Relaxed structures: amorphous Si45Y36Al19 oxide

A learned potential made each cell by melting and quenching, and set its density. DFT then relaxed only the atoms.

A cell of the glass (Al6O50Si13Y10), relaxed in r2SCAN:
79
Lattice="10.1927 0 0 0 10.1927 0 0 0 10.1927" pbc="T T T"
O 0.707 5.774 0.122
O 1.63 9.656 0.101
O 9.235 0.295 0.248
Al 2.455 5.765 0.242
O 4.194 8.409 0.34
O 6.66 1.207 0.477
O 3.063 4.132 0.455
Si 0.106 9.293 0.485
Si 5.676 7.741 0.571
Si 2.461 2.647 0.666
O 5.683 6.199 0.933
Y 9.456 2.477 1.055
O 8.546 6.499 1.173
O 6.555 8.657 1.631
O 5.83 3.203 1.759
O 2.86 6.573 1.764
Si 6.485 1.733 1.993
O 0.303 8.771 2.022
Y 2.842 8.952 1.992
Y 7.146 5.147 2.096
O 1.967 2.225 2.214
O 7.93 1.947 2.695
O 9.369 4.086 2.73
O 5.683 0.639 2.88
Si 6.028 9.239 3.079
Si 2.72 6.199 3.352
O 4.635 8.546 3.447
O 1.594 5.02 3.506
Al 0.249 8.015 3.621
O 2.654 0.177 3.816
Si 2.003 1.646 3.771
Si 10.192 5.013 3.766
O 2.024 7.666 3.78
O 9.655 6.508 3.909
O 7.181 8.995 4.221
O 7.02 4.937 4.265
O 3.993 5.921 4.252
O 0.487 1.556 4.375
O 2.822 2.716 4.712
Y 7.946 2.996 4.675
O 9.997 8.964 4.986
O 9.896 4.252 5.239
Y 3.621 8.667 5.548
Al 10.052 0.42 5.559
O 8.292 0.878 5.56
O 5.978 2.917 5.689
Si 7.287 9.75 5.685
Y 5.446 5.152 5.764
O 5.718 0.008 5.909
Si 2.814 3.076 6.282
O 1.954 7.611 6.473
O 3.358 4.554 6.638
Al 5.429 1.59 6.664
Si 0.201 4.183 6.819
O 1.294 2.955 6.913
O 4.471 7.007 6.908
Y 10.133 7.995 7.033
O 7.901 8.963 6.97
O 3.692 1.95 7.071
O 0.544 0.02 7.154
Al 2.686 6.169 7.222
O 0.88 5.547 7.283
O 9 3.736 7.54
O 3.633 9.39 7.818
O 6.459 4.499 8.112
O 6.243 1.447 8.193
Y 2.235 0.68 8.516
Si 7.983 4.512 8.615
Al 4.289 7.932 8.571
O 8.697 5.991 8.748
O 3.084 6.531 8.956
Y 7.332 9.988 9.097
O 6.122 8.1 9.197
O 9.779 8.106 9.606
Y 5.509 2.929 9.699
O 1.088 2.398 10.021
O 8.026 3.749 10.074
Si 9.492 6.507 10.114
O 3.601 1.699 10.181

A cell of the glass (Al5O50Si13Y11), relaxed in r2SCAN:
79
Lattice="10.2284 0 0 0 10.2284 0 0 0 10.2284" pbc="T T T"
O 2.348 6.222 0.448
O 3.357 3.241 0.459
O 4.969 6.033 0.567
O 9.999 0.327 0.732
O 7.216 4.743 0.85
Y 1.35 4.234 1.007
O 3.787 8.44 1.042
Y 5.889 9.25 1.135
O 9.647 5.941 1.247
Si 3.652 6.828 1.161
Y 5.262 3.845 1.298
Y 9.557 8.171 1.464
Y 2.408 10.147 1.576
O 9.446 3.434 1.657
Si 8.593 4.806 1.678
O 4.606 0.602 2.234
Y 8.748 1.463 2.319
O 1.648 2.219 2.327
O 1.201 8.48 2.329
O 7.782 9.614 2.446
O 6.608 2.204 2.608
O 3.714 6.539 2.779
O 8.021 5.156 3.184
Si 5.256 1.625 3.303
O 5.766 8.181 3.295
O 4.379 3.085 3.403
O 2.123 0.147 3.767
Si 1.473 1.635 3.806
O 8.854 7.686 3.823
Si 4.49 7.373 3.973
Al 7.362 8.851 4.096
O 10.12 1.618 4.211
O 0.203 5.675 4.168
Si 8.878 6.066 4.191
Y 1.174 8.083 4.509
O 2.546 4.726 4.593
O 5.196 1.07 4.83
Si 3.532 3.504 4.78
O 3.436 8.334 4.755
O 2.525 2.202 5.014
O 4.923 6.196 4.991
O 7.684 0.146 5.161
Al 1.14 5.116 5.584
O 8.25 5.812 5.652
O 6.857 8.081 5.654
Y 3.09 0.005 5.921
O 4.606 3.845 5.964
O 0.899 9.722 5.981
Al 6.331 0.76 6.188
Y 9.507 0.843 6.273
Si 4.68 5.448 6.417
O 1.164 6.688 6.351
O 0.739 3.71 6.549
Si 7.312 6.823 6.471
O 5.009 0.117 7.211
O 6.085 5.962 7.156
O 7.204 1.859 7.254
O 3.554 5.757 7.473
O 8.147 7.231 7.823
O 3.075 8.859 7.935
O 2.631 2.376 7.995
Si 1.149 3.094 7.992
O 0.077 1.827 8.231
O 8.849 9.828 8.289
Y 1.933 6.924 8.367
O 7.559 4.215 8.525
Si 4.404 9.56 8.559
Si 7.078 2.711 8.689
Si 8.832 8.305 8.855
O 1.017 4.205 9.145
O 5.526 8.642 9.231
Al 3.813 2.269 9.292
O 5.524 2.793 9.311
O 0.076 7.893 9.342
Al 9.359 0.912 9.428
Y 6.73 6.066 9.373
O 3.921 0.502 9.65
O 7.892 1.791 9.819
O 7.855 8.067 10.175

A cell of the glass (Al6O50Si13Y10), relaxed in r2SCAN:
79
Lattice="10.1927 0 0 0 10.1927 0 0 0 10.1927" pbc="T T T"
O 2.429 9.951 0.025
Si 2.016 4.194 0.148
Y 7.265 6.892 0.336
Si 0.046 7.608 0.306
O 9.304 1.077 0.64
Y 4.165 1.258 0.562
Si 6.623 3.386 0.584
O 5.014 3.666 0.742
O 6.792 1.845 1.017
O 0.636 4.166 1.029
O 5.146 6.4 0.986
O 2.957 5.192 1.071
O 9.408 6.307 1.076
Y 3.086 7.8 1.113
O 7.188 8.989 1.286
O 0.493 8.617 1.489
O 4.631 9.387 1.516
O 7.263 4.49 1.65
Si 4.496 5.014 1.596
Al 7.875 0.524 1.739
Y 0.973 0.514 1.91
Si 0.009 5.237 2.065
O 2.956 1.653 2.28
Si 5.945 9.139 2.408
O 1.023 6.166 2.849
O 9.114 0.211 3.053
O 6.54 0.255 3.15
O 4.614 4.721 3.138
Si 7.669 4.316 3.249
O 9.266 4.506 3.163
O 2.991 7.698 3.217
O 5.827 7.847 3.388
O 8.348 7.515 3.702
Si 2.721 2.078 3.831
O 7.156 2.979 3.922
O 1.993 3.536 3.895
Si 1.682 7.172 3.948
Al 9.318 8.888 3.971
O 1.56 0.949 4.126
O 6.931 5.476 4.15
Si 6.935 7.103 4.312
O 0.77 8.46 4.335
O 4.013 2.07 4.793
Y 7.54 1.082 5.072
Y 5.177 3.894 5.052
Al 1.976 4.458 5.331
O 1.748 6.23 5.298
O 8.925 9.456 5.611
O 6.648 7.422 5.884
Y 0.853 0.095 5.959
O 9.408 1.826 6.109
O 3.45 4.453 6.29
O 1.032 3.66 6.585
O 6.515 2.631 6.725
O 6.5 10.146 6.679
Si 9.769 3.118 7.019
O 8.72 4.335 6.971
O 5.993 5.199 6.998
Si 5.809 6.798 7.201
O 4.303 7.222 7.413
O 1.6 8.63 7.37
O 2.082 1.013 7.519
Al 7.144 4.047 7.599
Y 2.292 6.609 7.56
Y 8.114 8.96 7.611
Al 6.193 1.244 7.79
Y 3.002 2.874 7.849
O 6.733 7.326 8.44
O 10.067 10.184 8.533
O 9.765 2.601 8.608
Al 1.683 9.881 8.615
O 4.782 1.649 8.681
O 7.683 0.833 8.75
O 2.087 4.781 8.842
Si 9.206 1.2 9.204
O 7.11 3.934 9.35
O 9.004 7.954 9.52
O 1.438 7.201 9.785
O 2.516 2.681 10.08

A cell of the glass (Al5O50Si13Y11), relaxed in r2SCAN:
79
Lattice="10.2284 0 0 0 10.2284 0 0 0 10.2284" pbc="T T T"
Y 2.746 6.419 0.051
O 8.887 0.812 0.243
Y 7.214 2.393 0.296
O 7.873 8.949 0.291
Y 7.221 6.79 0.606
O 2.717 1.725 0.86
O 10.176 3.993 0.869
Y 0.619 1.86 0.967
O 5.242 2.707 1.075
O 4.654 5.844 1.291
O 7.606 4.523 1.371
O 3.906 8.336 1.376
Si 8.493 9.82 1.557
Si 3.977 1.967 1.792
Si 9.081 4.238 2.04
O 10.083 10.137 2.134
O 2.1 6.637 2.163
O 7.44 0.636 2.3
O 4.413 0.552 2.508
O 8.979 2.65 2.542
O 8.438 8.326 2.547
Al 3.889 6.876 2.58
Si 3.715 9.344 2.605
Y 5.545 4.43 2.795
O 2.108 9.44 2.947
O 6.648 6.515 3.019
O 3.648 2.972 3.052
O 9.53 5.284 3.16
Y 0.403 7.362 3.239
Si 0.817 0.038 3.503
Si 7.833 1.784 3.462
O 1.231 1.577 3.605
O 6.658 2.814 3.672
Si 7.552 7.584 3.795
O 4.319 8.383 3.804
O 3.908 5.648 3.928
Al 2.411 2.685 4.285
O 1.611 4.227 4.484
O 6.789 8.745 4.63
O 0.208 9.315 4.627
O 8.548 1.107 4.692
O 8.755 7.147 4.816
Si 2.595 5.455 4.861
O 1.592 6.751 4.978
Y 9.561 5.016 5.521
Al 5.155 8.841 5.495
O 3.1 2.262 5.829
Y 8.541 9.57 5.877
O 3.459 9.376 6.126
O 7.634 4.535 6.244
O 3.056 5.317 6.407
O 5.224 7.329 6.424
O 6.049 10.157 6.537
Al 2.936 0.719 6.691
O 10.207 3.211 6.856
O 1.23 0.71 7.036
Y 2.498 7.535 6.971
O 5.965 2.6 7.25
O 10.049 6.185 7.374
Si 6.847 3.974 7.492
O 8.918 0.859 7.63
Si 0.086 1.728 7.568
Si 5.694 1.019 7.678
Y 3.543 3.647 7.699
O 5.492 4.953 7.792
Si 5.381 6.653 7.879
O 4.087 1.164 7.994
O 9 8.625 8.093
O 3.931 6.968 8.548
Si 9.891 7.33 8.566
O 7.746 3.749 8.833
O 1.244 7.724 8.835
Y 10.188 4.408 8.894
O 6.567 7.05 8.851
O 6.631 0.718 8.992
Al 8.266 10.041 9.047
O 0.479 2.209 9.077
O 2.187 4.647 9.082
O 9.318 6.493 9.85

A cell of the glass (Al6O50Si13Y10), relaxed in r2SCAN:
79
Lattice="10.1927 0 0 0 10.1927 0 0 0 10.1927" pbc="T T T"
Si 6.986 6.678 0.315
O 6.227 0.471 0.39
Al 9.878 2.639 0.354
O 0.922 6.02 0.377
O 0.995 1.579 0.549
O 8.333 1.861 0.571
O 8.555 6.746 0.73
Si 2.549 1.783 0.78
Al 2.589 6.308 0.815
Si 1.866 9.237 0.771
O 3.049 0.227 0.923
O 2.936 8.025 0.872
Y 4.668 4.147 1.285
O 6.163 6.031 1.642
O 10.091 3.617 1.797
O 0.628 9.178 1.759
O 3.135 2.608 1.996
O 2.992 5.389 2.232
Y 9.877 5.828 2.204
Y 7.691 0.029 2.306
O 6.787 8.3 2.943
Si 5.945 6.926 3.106
Si 9.811 3.014 3.323
O 1.159 6.937 3.281
O 8.886 1.688 3.398
O 5.224 3.755 3.376
Al 0.734 8.625 3.43
O 6.221 0.769 3.546
O 4.425 7.12 3.553
O 9.024 4.341 3.864
Al 2.847 6.326 3.856
O 9.275 9.012 4.006
Y 3.212 2.926 4.124
O 0.937 2.575 4.154
O 6.801 6.18 4.286
O 1.74 9.699 4.329
Y 6.95 3.994 4.57
O 2.621 4.836 4.903
Si 5.552 0.755 5.002
Y 0.066 0.636 5.077
O 3.96 1.096 5.078
Y 7.498 8.283 5.32
O 2.417 7.206 5.532
O 5.639 9.47 5.707
O 6.334 2.022 5.772
Y 3.151 9.23 6.1
O 8.337 0.018 6.298
Al 1.894 5.672 6.258
O 0.365 4.756 6.828
O 9.48 2.222 6.896
O 6.986 4.252 6.949
O 1.116 9.953 6.901
O 7.636 6.826 6.952
Al 6.09 2.782 7.333
Si 8.563 0.977 7.537
O 1.824 2.544 7.472
O 4.41 3.053 7.459
Si 0.387 3.3 7.548
O 5.127 5.896 7.529
Si 6.713 5.729 7.629
O 2.465 5.688 7.881
O 10.058 7.876 7.986
O 3.726 0.566 8.063
Si 3.294 2.119 8.123
O 3.783 7.985 8.15
Si 0.413 9.35 8.214
O 7.219 1.651 8.302
Si 3.825 6.378 8.366
O 9.399 0.22 8.686
Y 9.746 6.055 8.898
O 10.004 3.593 9.06
O 7.199 5.619 9.218
O 1.46 9.344 9.426
O 3.217 2.562 9.71
Y 4.579 9.31 9.697
O 3.932 5.831 9.921
Si 6.899 1.807 10.022
O 6.042 3.131 10.019
O 6.232 7.964 10.008

A cell of the glass (Al5O50Si13Y11), relaxed in r2SCAN:
79
Lattice="10.2284 0 0 0 10.2284 0 0 0 10.2284" pbc="T T T"
O 5.158 6.844 0.065
O 2.257 1.527 0.199
O 0.83 9.472 0.217
Y 1.123 5.375 0.509
O 6.321 2.321 0.567
Si 3.742 6.991 0.849
Y 7.219 6.496 0.911
Al 7.419 3.683 0.963
Al 9.82 8.54 0.95
O 5.745 10.175 1.076
O 8.849 4.831 1.275
Si 2.278 2.285 1.643
O 1.349 3.58 1.553
O 3.426 5.597 1.608
O 0.436 7.172 1.84
O 3.832 8.33 1.788
Si 5.119 9.179 2.239
O 3.781 2.551 2.284
O 8.935 9.255 2.285
O 8.221 2.364 2.426
O 6.513 4.322 2.464
O 6.344 8.132 2.571
O 1.628 1.259 2.741
Y 6.018 1.785 2.761
Y 9.776 0.938 3.373
Y 8.682 4.311 3.428
Y 4.469 4.583 3.413
Si 0.029 7.029 3.404
O 8.62 6.868 3.509
O 4.798 10.192 3.454
Al 7.795 8.539 3.574
O 0.628 5.603 3.987
O 0.458 8.265 4.313
O 3.273 6.201 4.402
O 8.082 10.203 4.436
Y 2.954 1.505 4.508
O 5.118 2.636 4.581
O 2.514 3.755 4.634
O 9.731 2.748 4.72
Si 2.041 5.276 4.875
O 5.915 5.549 5.058
O 1.058 0.348 5.209
O 6.835 8.388 5.273
Si 1.205 9.009 5.583
Y 4.76 7.504 5.664
O 2.758 8.605 5.688
O 8.181 4.337 5.774
Si 7.342 9.836 5.864
O 6.312 0.752 6.228
Si 9.275 3.126 6.224
Al 5.437 2.241 6.257
Si 6.755 5.011 6.328
O 1.678 5.68 6.419
O 3.865 1.446 6.721
O 0.56 8.375 6.958
O 8.462 2.065 7.061
O 0.277 3.659 7.121
O 5.869 3.789 7.068
O 8.341 9.546 7.129
O 7.194 6.162 7.362
O 4.18 6.405 7.405
O 4.558 9.04 7.472
Si 1.191 4.834 7.744
Si 4.051 0.272 7.868
Y 8.932 7.41 7.898
Y 2.578 7.806 7.933
Al 8.776 0.76 8.152
O 2.563 10.114 8.521
O 0.254 5.889 8.58
O 0.158 1.023 8.716
O 2.377 4.467 8.774
Y 4.809 5.029 8.862
O 5.011 0.997 8.967
O 7.632 0.512 9.439
Si 1.389 0.465 9.562
Si 6.219 0.901 10.033
O 6.737 4.764 9.95
O 2.531 7.113 10.011
O 8.723 7.719 10.047
